Relaxed structures: R-3m Cs2O(0001) on P63/mmc MoSe2(0001)

7 cells of Cs2O(0001) on 12 of MoSe2(0001), with [41-50] along [1-100]; the film is strained by +4.3% and +4.3% in the plane and −5.1% along its normal. The learned potential PET-MAD placed the film on the substrate, for up to three pairs of terminations. DFT then relaxed up to 6 Å on each side of the interface, with the rest of the substrate held and the rest of the film rigid, and the same atoms of each slab alone.

The interface (42 Cs, 48 Mo, 21 O and 96 Se atoms), relaxed in r2SCAN+rVV10:
207
Lattice="0 11.466 0 -9.9299 -5.733 0 0 0 56" pbc="T T F"
Se -9.925 -1.911 7.353
Se -6.615 -1.911 7.353
Se -8.27 0.955 7.353
Se -4.96 0.955 7.353
Se -1.65 0.955 7.353
Se -9.925 3.822 7.353
Se -6.615 3.822 7.353
Se -3.305 3.822 7.353
Se -8.27 6.688 7.353
Se -4.96 6.688 7.353
Se -1.65 6.688 7.353
Se -3.305 9.555 7.353
Mo -9.927 -3.823 9.007
Mo -8.272 -0.956 9.007
Mo -4.962 -0.956 9.007
Mo -9.927 1.91 9.007
Mo -6.617 1.91 9.007
Mo -3.307 1.91 9.007
Mo -8.272 4.777 9.007
Mo -4.962 4.777 9.007
Mo -1.652 4.777 9.007
Mo -6.617 7.643 9.007
Mo -3.307 7.643 9.007
Mo -1.652 10.51 9.007
Se -9.928 -1.912 10.656
Se -6.617 -1.912 10.656
Se -8.273 0.954 10.656
Se -4.963 0.954 10.656
Se -1.653 0.954 10.656
Se -9.928 3.821 10.656
Se -6.617 3.821 10.656
Se -3.308 3.821 10.656
Se -8.273 6.687 10.656
Se -4.963 6.687 10.656
Se -1.653 6.687 10.656
Se -3.308 9.554 10.656
Se -6.62 -3.822 13.941
Se -8.275 -0.955 13.941
Se -4.965 -0.956 13.941
Se -1.655 -0.956 13.941
Se -6.62 1.911 13.941
Se -3.31 1.911 13.941
Se 0 1.911 13.941
Se -8.275 4.778 13.941
Se -4.965 4.777 13.941
Se -1.655 4.777 13.941
Se -3.31 7.644 13.941
Se 0 7.644 13.941
Mo -8.275 -4.777 15.6
Mo -6.62 -1.911 15.6
Mo -3.31 -1.911 15.6
Mo -8.275 0.956 15.6
Mo -4.965 0.956 15.6
Mo -1.655 0.956 15.6
Mo -6.62 3.822 15.6
Mo -3.31 3.822 15.6
Mo 0 3.822 15.6
Mo -4.965 6.688 15.6
Mo -1.655 6.688 15.6
Mo 0 9.555 15.6
Se -6.62 -3.822 17.26
Se -8.275 -0.955 17.26
Se -4.965 -0.956 17.26
Se -1.655 -0.956 17.26
Se -6.62 1.911 17.26
Se -3.31 1.911 17.26
Se 0 1.911 17.26
Se -8.275 4.778 17.26
Se -4.965 4.777 17.26
Se -1.655 4.777 17.26
Se -3.31 7.644 17.26
Se 0 7.644 17.26
Se -8.275 -4.777 20.504
Se -6.62 -1.911 20.504
Se -3.31 -1.911 20.504
Se -8.275 0.956 20.504
Se -4.965 0.956 20.504
Se -1.655 0.956 20.504
Se -6.62 3.822 20.504
Se -3.31 3.822 20.504
Se 0 3.822 20.504
Se -4.965 6.688 20.504
Se -1.655 6.688 20.504
Se 0 9.555 20.504
Mo -6.62 -3.822 22.163
Mo -8.275 -0.955 22.163
Mo -4.965 -0.956 22.163
Mo -1.655 -0.956 22.163
Mo -6.62 1.911 22.163
Mo -3.31 1.911 22.163
Mo 0 1.911 22.163
Mo -8.275 4.778 22.163
Mo -4.965 4.777 22.163
Mo -1.655 4.777 22.163
Mo -3.31 7.644 22.163
Mo 0 7.644 22.163
Se -8.275 -4.777 23.823
Se -6.62 -1.911 23.823
Se -3.31 -1.911 23.823
Se -8.275 0.956 23.823
Se -4.965 0.956 23.823
Se -1.655 0.956 23.823
Se -6.62 3.822 23.823
Se -3.31 3.822 23.823
Se 0 3.822 23.823
Se -4.965 6.688 23.823
Se -1.655 6.688 23.823
Se 0 9.555 23.823
Se -8.278 -0.964 27.048
Se -6.617 1.912 27.03
Se -8.277 4.787 27.048
Se -0.01 7.65 27.049
Se -9.928 -3.821 27.063
Se -4.961 -0.967 27.052
Se -1.658 -0.953 27.061
Se -3.298 1.912 27.05
Se -4.952 4.786 27.052
Se -1.651 4.782 27.062
Se -6.616 7.64 27.062
Se -3.309 7.645 27.069
Mo -8.273 -4.775 28.721
Mo -6.622 -1.912 28.713
Mo -3.308 -1.911 28.726
Mo -8.275 0.958 28.69
Mo -4.963 0.954 28.694
Mo -1.651 0.956 28.722
Mo -9.927 3.827 28.711
Mo -6.615 3.823 28.693
Mo -3.305 3.82 28.715
Mo 0 3.822 28.72
Mo -4.962 6.689 28.727
Mo -1.653 6.691 28.724
Se -6.619 1.911 30.331
Se -9.928 -3.82 30.386
Se -6.621 -3.819 30.382
Se -8.275 -0.938 30.358
Se -4.977 -0.945 30.362
Se -9.912 1.919 30.359
Se -3.321 1.903 30.363
Se -8.259 4.771 30.36
Se -4.966 4.761 30.363
Se -1.653 4.777 30.381
Se -3.307 7.645 30.391
Se -1.649 10.512 30.381
Cs -7.982 -2.158 33.843
Cs -3.711 -1.303 33.845
Cs -2.298 2.812 33.839
Cs -9.451 5.253 33.844
Cs -5.168 6.089 33.841
Cs -0.918 6.861 33.85
Cs -6.573 1.974 33.914
O -9.886 -3.761 35.389
O -5.622 -2.934 35.386
O -8.473 0.317 35.4
O -4.193 1.157 35.403
O -7.061 4.446 35.396
O -2.802 5.247 35.389
O -1.373 9.333 35.398
Cs -6.097 -0.499 36.728
Cs -1.849 0.339 36.734
Cs -8.954 2.789 36.729
Cs -4.679 3.624 36.728
Cs -0.426 4.423 36.731
Cs -7.526 6.882 36.728
Cs -3.271 7.701 36.729
Cs -9.887 -3.762 39.878
Cs -5.632 -2.943 39.878
Cs -8.469 0.333 39.878
Cs -4.213 1.152 39.878
Cs -7.05 4.428 39.878
Cs -2.795 5.247 39.878
Cs -1.376 9.342 39.878
O -6.105 -0.486 41.318
O -1.849 0.333 41.318
O -8.942 2.79 41.318
O -4.686 3.609 41.318
O -0.431 4.428 41.318
O -7.523 6.885 41.318
O -3.268 7.704 41.318
Cs -7.996 -2.124 42.759
Cs -3.74 -1.305 42.759
Cs -6.578 1.971 42.759
Cs -2.322 2.79 42.759
Cs -9.415 5.247 42.759
Cs -5.159 6.066 42.759
Cs -0.903 6.885 42.759
Cs -6.112 -0.489 45.939
Cs -1.856 0.329 45.939
Cs -8.949 2.787 45.939
Cs -4.693 3.605 45.939
Cs -0.437 4.425 45.939
Cs -7.53 6.882 45.939
Cs -3.274 7.7 45.939
O -8.002 -2.115 47.324
O -3.746 -1.296 47.324
O -6.583 1.98 47.324
O -2.328 2.799 47.324
O -9.42 5.256 47.324
O -5.165 6.075 47.324
O -0.909 6.894 47.324
Cs -9.889 -3.762 48.818
Cs -5.633 -2.943 48.818
Cs -8.471 0.333 48.818
Cs -4.215 1.152 48.818
Cs -7.052 4.428 48.818
Cs -2.796 5.247 48.818
Cs -1.378 9.342 48.818

The strained slab of R-3m Cs2O(0001) alone (42 Cs and 21 O atoms), relaxed in r2SCAN+rVV10:
63
Lattice="0 11.466 0 -9.9299 -5.733 0 0 0 28" pbc="T T F"
Cs -7.994 -2.114 6.523
Cs -3.737 -1.298 6.523
Cs -6.574 1.976 6.521
Cs -2.32 2.793 6.524
Cs -9.409 5.252 6.525
Cs -5.156 6.07 6.521
Cs -0.898 6.893 6.523
O -9.884 -3.755 7.963
O -5.628 -2.936 7.957
O -8.465 0.342 7.961
O -4.213 1.158 7.964
O -7.046 4.433 7.962
O -2.791 5.253 7.957
O -1.373 9.35 7.963
Cs -6.099 -0.48 9.383
Cs -1.845 0.339 9.383
Cs -8.936 2.796 9.384
Cs -4.683 3.616 9.383
Cs -0.427 4.435 9.381
Cs -7.517 6.892 9.38
Cs -3.264 7.709 9.379
Cs -9.883 -3.758 12.548
Cs -5.628 -2.939 12.548
Cs -8.465 0.337 12.548
Cs -4.209 1.156 12.548
Cs -7.046 4.432 12.548
Cs -2.791 5.251 12.548
Cs -1.372 9.346 12.548
O -6.101 -0.482 13.988
O -1.845 0.337 13.988
O -8.938 2.794 13.988
O -4.682 3.613 13.988
O -0.427 4.432 13.988
O -7.519 6.889 13.988
O -3.264 7.708 13.988
Cs -7.992 -2.12 15.428
Cs -3.737 -1.301 15.428
Cs -6.574 1.975 15.428
Cs -2.318 2.794 15.428
Cs -9.411 5.251 15.428
Cs -5.155 6.07 15.428
Cs -0.899 6.889 15.428
Cs -6.108 -0.485 18.609
Cs -1.852 0.334 18.609
Cs -8.945 2.791 18.609
Cs -4.689 3.61 18.609
Cs -0.433 4.429 18.609
Cs -7.526 6.886 18.609
Cs -3.271 7.705 18.609
O -7.998 -2.111 19.994
O -3.742 -1.292 19.994
O -6.579 1.984 19.994
O -2.324 2.803 19.994
O -9.416 5.26 19.994
O -5.161 6.079 19.994
O -0.905 6.898 19.994
Cs -9.885 -3.758 21.488
Cs -5.63 -2.939 21.488
Cs -8.467 0.337 21.488
Cs -4.211 1.156 21.488
Cs -7.048 4.432 21.488
Cs -2.792 5.251 21.488
Cs -1.374 9.346 21.488
